Relaxed structures: amorphous La65Ta29Hf6 oxide

A learned potential made each cell by melting and quenching, and DFT then relaxed it at 0 K.

A cell of the glass, with its volume free (Hf2La22O62Ta10), relaxed in r2SCAN+rVV10:
96
Lattice="11.3496 0 0 0 11.3496 0 0 0 11.3496" pbc="T T T"
O 10.886 6.455 0.02
O 3.705 7.425 0.212
O 6.174 1.685 0.275
La 8.809 2.094 0.375
O 0.346 3.959 0.744
La 1.875 6.266 0.993
O 3.386 11.148 0.961
O 10.358 0.457 1.229
La 0.989 10.442 1.206
Ta 10.022 5.279 1.287
Hf 5.112 6.539 1.307
O 5.029 4.446 1.45
La 6.284 10.828 1.391
O 8.579 6.412 1.703
O 8.358 9.858 1.711
O 5.924 8.294 1.834
O 1.625 8.341 2.122
La 4.013 2.281 2.152
O 2.343 4.178 2.346
O 8.046 1.19 2.519
O 9.928 3.577 2.494
O 1.375 1.672 2.629
Ta 0.629 3.388 2.66
O 0.095 5.787 2.663
O 3.668 6.614 2.781
Ta 9.4 11.151 2.771
O 10.694 9.694 3.129
La 7.945 8.162 3.218
La 3.704 9.035 3.218
O 5.047 10.964 3.31
La 0.446 7.847 4.044
O 10.242 0.83 4.301
O 8.228 10.353 4.315
La 3.207 5.023 4.429
O 3.679 2.725 4.503
O 0.775 3.651 4.571
O 5.959 8.411 4.57
O 1.818 9.881 4.598
La 8.615 2.545 4.75
O 9.568 7.726 4.798
La 1.656 1.044 5.115
O 6.656 1.598 5.339
O 3.412 7.629 5.396
La 6.2 10.734 5.465
O 5.185 5.528 5.61
La 10.127 10.26 5.865
Ta 5.177 7.529 6.029
O 3.668 0.231 6.114
O 10.341 5.472 6.127
O 2.011 5.354 6.491
O 7.357 6.646 6.464
La 4.71 2.172 6.59
O 10.285 2.841 6.566
O 7.478 3.786 6.626
Ta 0.475 3.974 6.62
Ta 9.415 7.028 6.643
O 11.025 8.136 6.939
La 2.547 9.631 6.947
O 1.776 2.647 7.002
O 8.353 8.939 6.968
O 4.989 9.117 7.04
O 0.702 11.085 7.044
Ta 6.397 5.129 7.287
O 9.266 11.283 7.743
O 4.73 4.191 7.932
O 4.98 6.696 7.927
O 6.593 11.228 8.018
Hf 3.157 5.718 8.119
O 0.233 4.516 8.445
O 9.451 6.484 8.511
O 2.48 7.553 8.513
La 9.192 3.754 8.579
Ta 8.132 9.903 8.598
O 7.201 5.17 8.956
O 4.607 1.545 9.165
O 3.103 10.433 9.202
La 11.072 11.289 9.244
La 0.167 7.619 9.327
O 7.291 2.529 9.456
O 6.916 8.665 9.478
O 9.598 9.132 9.489
Ta 6.43 0.852 9.671
La 4.6 8.531 9.669
O 10.381 2.149 9.876
O 2.841 4.996 9.922
La 1.271 3.136 10.149
O 8.01 11.281 10.299
Ta 3.453 0.464 10.487
O 1.545 0.797 10.487
La 5.299 3.882 10.477
La 8.101 6.921 10.465
O 0.652 9.435 10.594
O 5.278 10.771 10.566
O 5.98 6.246 10.896
O 3.405 2.4 11.249
O 8.991 4.435 11.22

A cell of the glass, with its volume free (Hf2La24O65Ta10), relaxed in r2SCAN+rVV10:
101
Lattice="11.6495 0 0 0 11.6495 0 0 0 11.6495" pbc="T T T"
O 3.017 8.189 0.013
O 7.271 4.456 0.153
O 1.899 2.73 0.331
O 7.794 1.807 0.397
O 0.822 5.814 0.38
O 11.376 10.976 0.516
O 5.173 0.451 0.65
O 9.929 3.849 0.834
O 9.612 6.599 0.863
La 0.084 1.906 1.146
Ta 1.707 7.405 1.139
La 3.856 10.179 1.064
O 5.489 5.776 1.51
Hf 11.06 5.357 1.793
La 10.368 8.944 1.758
O 8.522 10.999 1.906
O 1.495 9.136 1.994
La 7.88 5.601 2.151
La 6.811 1.2 2.509
O 2.639 6.56 2.495
O 0.043 7.149 2.52
O 0.597 3.919 2.693
O 1.482 1.154 2.822
La 2.874 3.016 2.87
O 4.037 8.916 3.112
O 8.437 7.768 3.231
O 5.568 11.013 3.285
O 9.852 5.192 3.473
O 5.102 2.399 3.635
La 4.673 6.772 3.674
O 7.644 3.053 3.865
La 8.035 9.946 3.941
O 10.649 9.961 3.971
O 6.673 5.411 4.233
O 4.079 4.588 4.281
La 1.311 8.224 4.313
O 10.28 1.868 4.357
La 0.472 0.075 4.562
Ta 4.609 10.1 4.561
O 7.712 0.489 4.761
Ta 5.873 3.776 4.791
O 2.717 10.438 4.862
La 11.426 4.035 4.957
La 9.16 6.717 5.216
O 5.869 8.689 5.163
Ta 8.654 2.094 5.315
O 2.116 2.741 5.402
O 11.491 6.486 5.544
O 2.966 7.208 5.496
O 8.394 8.93 6.059
O 6.777 2.667 6.235
O 4.964 11.006 6.232
O 9.319 3.749 6.266
O 5.3 4.602 6.513
La 3.095 5.057 6.508
O 0.626 9.548 6.454
O 0.126 1.151 6.721
O 7.323 6.594 6.798
O 8.93 1.09 7.042
Ta 6.73 8.365 7.065
O 0.592 3.943 7.195
Ta 1.724 2.222 7.254
La 2.855 10.118 7.33
La 10.194 10.25 7.303
La 6.482 0.614 7.47
La 0.6 7.283 7.689
O 4.912 8.515 7.717
O 2.579 0.601 7.859
La 7.02 4.532 8.063
O 7.269 10.03 8.061
O 3.079 3.272 8.201
O 10.211 8.213 8.228
La 10.391 2.614 8.261
O 2.597 6.216 8.521
O 7.186 7.784 9.069
O 5.01 0.925 9.235
O 0.883 2.288 9.182
O 1.749 9.132 9.2
O 11.487 5.917 9.339
O 11.024 10.785 9.517
O 7.353 2.617 9.564
O 9.072 4.547 9.596
La 4.127 7.423 9.723
O 5.763 5.55 9.831
La 1.55 4.628 10.01
Ta 7.076 9.458 10.011
O 7.282 11.415 10.133
La 2.927 1.5 10.172
La 9.671 6.952 10.152
O 10.044 2.017 10.583
Ta 0.702 10.026 10.614
Hf 6.135 1.375 10.797
O 5.478 9.254 10.934
Ta 8.69 3.353 11.047
O 8.599 9.169 11.058
O 2.243 11.094 11.116
O 3.51 5.474 11.196
O 4.894 2.979 11.385
O 0.084 8.39 11.387
La 9.268 11.549 11.399
Ta 5.243 4.833 11.509

A cell of the glass, with its volume free (Hf2La23O66Ta11), relaxed in r2SCAN+rVV10:
102
Lattice="11.6345 0 0 0 11.6345 0 0 0 11.6345" pbc="T T T"
O 1.245 2.277 0.294
O 9.358 6.876 0.431
O 9.184 9.76 0.397
Ta 5.208 4.779 0.535
Ta 10.466 8.413 0.858
O 6.012 9.199 0.907
O 10.779 0.807 0.983
O 5.436 6.617 1.026
O 3.575 11.106 1.029
La 7.191 11.317 1.033
O 6.025 1.613 1.205
O 10.523 3.511 1.189
O 6.949 4.341 1.34
O 3.579 8.372 1.302
O 0.377 9.689 1.395
La 3.628 1.848 1.558
O 0.148 6.938 1.729
Ta 0.133 2.258 1.954
O 4.281 4.146 2.1
La 9.09 5.131 2.059
O 1.56 0.634 2.288
Ta 5.298 7.868 2.52
O 10.021 8.622 2.745
La 2.361 9.863 2.818
O 1.602 3.166 2.853
La 10.48 10.939 2.922
O 7.032 7.401 2.983
O 6.694 0.063 3.384
La 6.601 2.687 3.405
O 4.913 9.622 3.391
O 10.977 1.589 3.613
La 2.636 5.213 3.648
Hf 11.356 7.319 3.747
O 4.535 6.81 3.851
O 4.459 1.436 4.037
O 8.785 3.748 4.097
O 9.466 6.315 4.111
O 1.575 8.002 4.174
O 0.607 10.748 4.26
O 0.269 5.482 4.434
Ta 5.116 11.242 4.403
La 1.675 1.363 4.742
O 5.709 4.175 4.939
O 3.184 10.96 4.857
La 6.844 6.137 5.066
O 9.305 10.898 5.143
O 2.753 3.917 5.393
Hf 10.074 4.906 5.41
O 10.791 8.506 5.351
O 7.127 1.679 5.682
La 9.785 1.557 5.789
O 11.195 3.255 5.833
O 7.884 8.154 6.033
La 1.187 9.607 6.044
O 5.847 10.843 6.089
Ta 9.307 9.333 6.224
La 4.579 2.963 6.612
O 0.144 0.374 6.661
O 8.406 4.794 6.755
O 2.387 1.744 7.03
O 10.982 5.798 7.037
Ta 7.086 0.51 7.114
La 1.174 4.353 7.053
O 3.871 8.789 7.29
O 7.999 10.4 7.453
O 6.253 6.417 7.571
La 6.256 8.824 7.774
O 10.308 9.147 7.847
O 8.64 1.163 7.976
O 5.696 1.065 8.18
O 3.19 4.277 8.244
O 1.788 10.511 8.244
Ta 1.149 0.957 8.294
O 5.956 3.864 8.322
Ta 7.571 4.944 8.46
O 0.382 2.708 8.727
O 1.951 7.51 8.872
Ta 2.892 9.087 8.855
La 4.416 5.968 8.974
La 10.787 6.85 9.066
O 8.487 6.42 9.249
O 11.288 0.328 9.648
O 8.371 3.619 9.595
La 9.279 10.567 9.575
O 7.483 9.095 9.705
O 2.357 1.051 9.767
O 4.624 8.554 9.855
La 6.374 2.11 10.222
O 0.65 5.46 10.233
La 2.169 3.596 10.327
O 6.19 5.382 10.435
La 10.15 2.327 10.524
O 11.381 8.433 10.768
O 2.572 9.596 10.758
O 5.505 11.177 10.838
O 8.326 0.871 10.86
O 4.485 3.165 11.216
O 3.475 5.563 11.201
La 7.293 7.458 11.187
La 1.774 7.173 11.55
Ta 4.442 9.818 11.549
La 1.116 11.438 11.489

A cell of the glass, with its volume free (Hf2La22O62Ta10), relaxed in r2SCAN+rVV10:
96
Lattice="11.3817 0 0 0 11.3817 0 0 0 11.3817" pbc="T T T"
Hf 4.656 1.503 0.138
Ta 5.238 5.437 0.446
La 9.384 6.394 0.387
O 4.442 10.904 0.439
O 5.056 3.555 0.514
O 0.079 5.339 0.698
O 9.487 8.77 0.789
La 7.977 1.846 1.008
O 2.28 7.801 1.081
O 8.71 4.091 1.15
O 5.05 7.354 1.18
O 7.095 9.672 1.421
O 1.096 10.629 1.505
Ta 1.316 1.137 1.677
O 3.097 1.785 1.665
O 3.534 5.383 1.653
O 5.95 1.423 1.869
O 0.04 2.548 2.042
O 9.422 0.158 2.059
O 6.33 4.99 2.332
Ta 8.848 9.78 2.291
Ta 3.572 7.282 2.495
La 5.381 10.669 2.741
La 0.776 4.84 2.903
O 9.631 5.938 2.89
La 4.607 3.397 3.042
Ta 8.111 4.76 2.975
O 3.571 9.16 3.057
O 1.858 6.91 3.409
O 10.118 8.915 3.441
La 1.113 9.364 3.522
O 1.054 0.614 3.624
O 8.367 3.045 3.653
O 7.678 10.206 3.867
O 2.628 3.836 4.041
La 10.159 1.38 4.102
O 4.449 6.683 4.165
O 4.643 1.144 4.25
O 7.714 5.541 4.734
O 0.434 5.312 5.205
La 10.113 7.075 5.21
La 2.346 1.791 5.316
O 7.504 1.081 5.487
O 0.804 8.222 5.543
La 2.527 6.242 5.609
O 9.799 11.038 5.6
Ta 7.985 10.365 5.842
Ta 5.616 1.182 5.919
La 6.187 6.982 5.939
O 8.083 8.482 5.946
O 10.146 2.58 6.02
O 5.585 3.102 5.968
O 5.999 10.477 6.029
La 8.077 3.627 6.316
O 0.728 0.9 6.577
O 3.829 0.725 6.751
O 9.717 5.34 6.883
O 4.503 5.683 7.144
O 3.47 8.316 7.055
O 2.489 3.299 7.227
Hf 10.179 0.921 7.406
La 0.312 4.267 7.569
O 7.345 5.694 7.697
O 10.142 7.789 7.711
O 8.43 10.921 7.745
La 1.039 8.889 7.785
O 5.953 1.237 7.926
O 8.469 2.091 8.142
La 4.67 10.264 8.076
O 5.766 7.906 8.195
La 4.494 3.501 8.256
O 2.088 6.525 8.27
Ta 8.968 6.424 8.389
Ta 4.049 7.07 8.463
O 11.114 10.874 8.548
O 11.015 2.311 8.684
La 1.742 1.207 8.793
O 2.523 10.424 8.915
Ta 7.449 0.784 9.164
O 9.877 5.306 9.612
O 6.608 10.446 9.56
O 3.763 1.895 9.804
O 1.243 4.126 9.832
O 8.428 7.684 9.795
La 9.807 9.663 9.926
O 3.925 8.273 9.988
O 4.345 5.624 10.061
O 0.52 8.396 10.118
O 8.89 0.61 10.476
O 6.482 1.742 10.547
La 1.725 6.228 10.706
La 6.302 8.499 10.812
La 10.922 3.226 10.888
O 0.982 1.265 11.183
La 2.382 9.705 11.171
O 6.917 6.049 11.278

A cell of the glass, with its volume free (Hf2La24O65Ta10), relaxed in r2SCAN+rVV10:
101
Lattice="11.5146 0 0 0 11.5146 0 0 0 11.5146" pbc="T T T"
La 3.687 7.575 0.134
O 1.272 10.873 0.287
La 5.94 4.572 0.524
La 0.026 1.466 0.643
O 2.305 1.982 0.559
O 7.598 3.015 0.578
O 6.035 8.693 0.619
O 1.51 4.934 0.769
O 7.543 11.466 0.902
O 4.266 11.369 1.003
Ta 0.399 6.986 1.055
O 11.279 8.763 1.243
La 9.393 4.826 1.341
O 7.817 6.769 1.314
O 3.969 3.675 1.47
Hf 5.978 10.613 1.669
La 9.325 10.072 1.791
O 5.019 6.401 1.851
O 2.069 7.38 2.105
O 10.014 0.729 2.3
Ta 6.466 7.636 2.251
O 10.908 6.219 2.532
La 1.52 9.861 2.547
La 3.665 1.539 2.638
La 7.953 1.971 2.648
O 4.6 9.021 2.744
O 7.335 9.333 2.754
O 1.481 0.563 2.878
O 7.185 4.341 2.909
La 2.672 5.234 3.055
O 5.972 0.472 3.176
O 10.195 3.41 3.155
O 10.913 9.929 3.819
O 2.249 2.976 4.146
La 11.51 1.69 4.217
O 6.294 7.319 4.201
Ta 4.344 8.441 4.505
O 4.955 2.772 4.581
La 10.4 5.308 4.719
O 1.116 5.539 4.652
O 3.826 6.628 4.726
O 2.62 9.147 4.782
La 6.118 4.799 4.898
O 3.634 0.602 5.098
O 7.978 1.922 5.111
O 8.442 10.482 5.397
La 5.956 0.471 5.497
O 9.534 7.94 5.532
O 5.392 9.566 5.608
Ta 10.233 9.979 5.577
Ta 3.309 2.632 5.738
O 8.348 4.669 6.03
O 11.266 0.006 6.091
O 10.632 2.981 6.06
La 1.828 6.873 6.304
La 7.329 8.277 6.255
O 3.622 4.357 6.413
Ta 8.815 2.78 6.57
O 0.263 8.799 6.585
La 2.324 10.829 6.637
O 1.849 1.778 6.679
O 11.07 6.049 6.979
O 6.228 6.044 7.057
O 4.647 1.897 7.199
O 3.789 8.122 7.442
O 7.035 3.064 7.532
Ta 10.31 7.713 7.474
O 9.556 9.6 7.655
O 9.121 1.326 7.81
O 8.527 7.012 8.042
O 4.193 10.865 8.139
La 0.064 1.58 8.183
Hf 7.653 5.1 8.19
O 9.439 3.965 8.361
La 4.193 5.692 8.431
O 1.948 5.933 8.383
O 6.668 9.391 8.483
Ta 4.752 9.123 8.705
Ta 5.52 2.42 8.768
O 1.323 11.257 8.81
O 10.985 7.637 9.186
La 8.406 10.945 9.196
O 5.974 4.223 9.336
O 6.6 1.105 9.487
La 0.026 5.277 9.459
O 5.302 7.43 9.716
O 1.429 3.298 9.89
O 4.103 2.533 10.068
O 10.348 0.65 10.223
La 8.695 2.6 10.156
O 7.957 5.396 10.237
O 3.719 9.457 10.274
La 0.134 9.604 10.271
La 3.131 0.219 10.48
La 7.752 7.662 10.454
O 3.822 5.227 10.798
O 9.197 9.468 10.845
O 1.451 7.583 11.01
O 10.418 3.38 11.32
Ta 2.659 3.735 11.308
O 10.577 6.257 11.407

A cell of the glass, with its volume free (Hf3La22O64Ta10), relaxed in r2SCAN+rVV10:
99
Lattice="11.53 0 0 0 11.53 0 0 0 11.53" pbc="T T T"
O 4.095 4.954 0.14
O 2.439 8.074 0.139
Ta 1.546 1.004 0.297
O 10.022 7.077 0.253
O 9.848 10.183 0.344
O 3.388 0.581 0.894
O 8.185 4.658 0.902
La 0.376 8.647 0.883
Ta 8.702 11.478 1.032
O 7.034 10.503 1.065
O 9.585 1.687 1.19
O 6.168 2.43 1.343
La 3.906 6.923 1.397
La 3.704 3.242 1.652
O 0.879 1.201 1.981
Ta 7.037 3.92 2.149
La 9.432 6.441 2.402
O 5.364 4.742 2.539
O 11.005 4.413 2.729
O 0.174 7.089 2.804
O 2.259 8.833 2.794
O 8.892 11.417 3.045
O 2.446 5.001 3.084
O 5.183 7.657 3.111
O 11.385 9.918 3.219
La 2.993 11.3 3.194
La 10.577 1.991 3.317
O 8.128 2.956 3.423
O 8.9 8.659 3.389
O 7.615 5.479 3.495
O 4.093 2.098 3.648
O 5.196 11.041 3.596
La 6.566 9.258 3.717
Ta 0.739 5.35 3.801
Ta 0.975 8.567 4.133
Ta 9.737 10.125 4.394
La 6.195 1.402 4.476
O 1.708 1.018 4.613
La 5.276 5.93 4.721
O 9.888 5.802 4.833
Ta 8.45 4.473 4.99
O 1.09 6.862 5.119
O 0.777 4.099 5.194
O 10.385 0.337 5.252
O 6.605 3.86 5.319
La 2.861 2.894 5.414
O 1.968 9.537 5.401
O 9.731 3.111 5.467
O 10.826 8.98 5.56
O 8.225 10.063 5.641
O 6.539 7.682 5.684
O 3.717 6.994 6.29
O 7.7 1.333 6.358
O 4.25 4.537 6.433
O 4.938 1.87 6.463
O 5.617 10.847 6.491
La 1.023 11.467 6.478
O 8.266 5.178 6.771
La 8.604 7.636 6.816
Hf 9.668 1.59 6.914
La 10.893 4.558 7.199
O 2.642 1.459 7.332
La 5.027 8.597 7.35
La 1.132 7.937 7.387
Hf 7.404 11.066 7.391
O 0.015 2.145 7.475
La 6.557 3.323 7.645
O 3.446 10.382 7.722
Ta 4.352 0.518 7.761
Ta 3.587 5.704 7.805
O 10.661 6.807 7.841
O 1.745 5.068 7.856
O 9.394 11.401 7.967
O 7.268 9.236 8.242
O 8.961 2.886 8.289
O 0.861 10.084 8.354
O 5.42 6.313 8.514
O 6.178 0.739 8.636
O 3.027 7.493 8.692
La 1.952 2.861 9.137
O 4.063 4.22 9.07
O 8.559 7.233 9.392
O 3.725 0.928 9.585
La 10.808 10.851 9.74
O 10.602 4.867 9.806
Ta 10.282 6.746 9.9
O 6.818 3.847 10.029
O 0.019 8.178 9.962
La 2.886 9.575 10.017
Hf 5.467 5.271 10.291
O 5.202 9.883 10.284
O 0.27 1.369 10.357
La 9.022 3.066 10.658
La 7.107 8.698 10.688
O 8.097 0.705 10.867
La 5.618 0.558 11.07
O 2.192 2.771 11.428
O 5.891 6.957 11.375
O 1.21 10.655 11.361
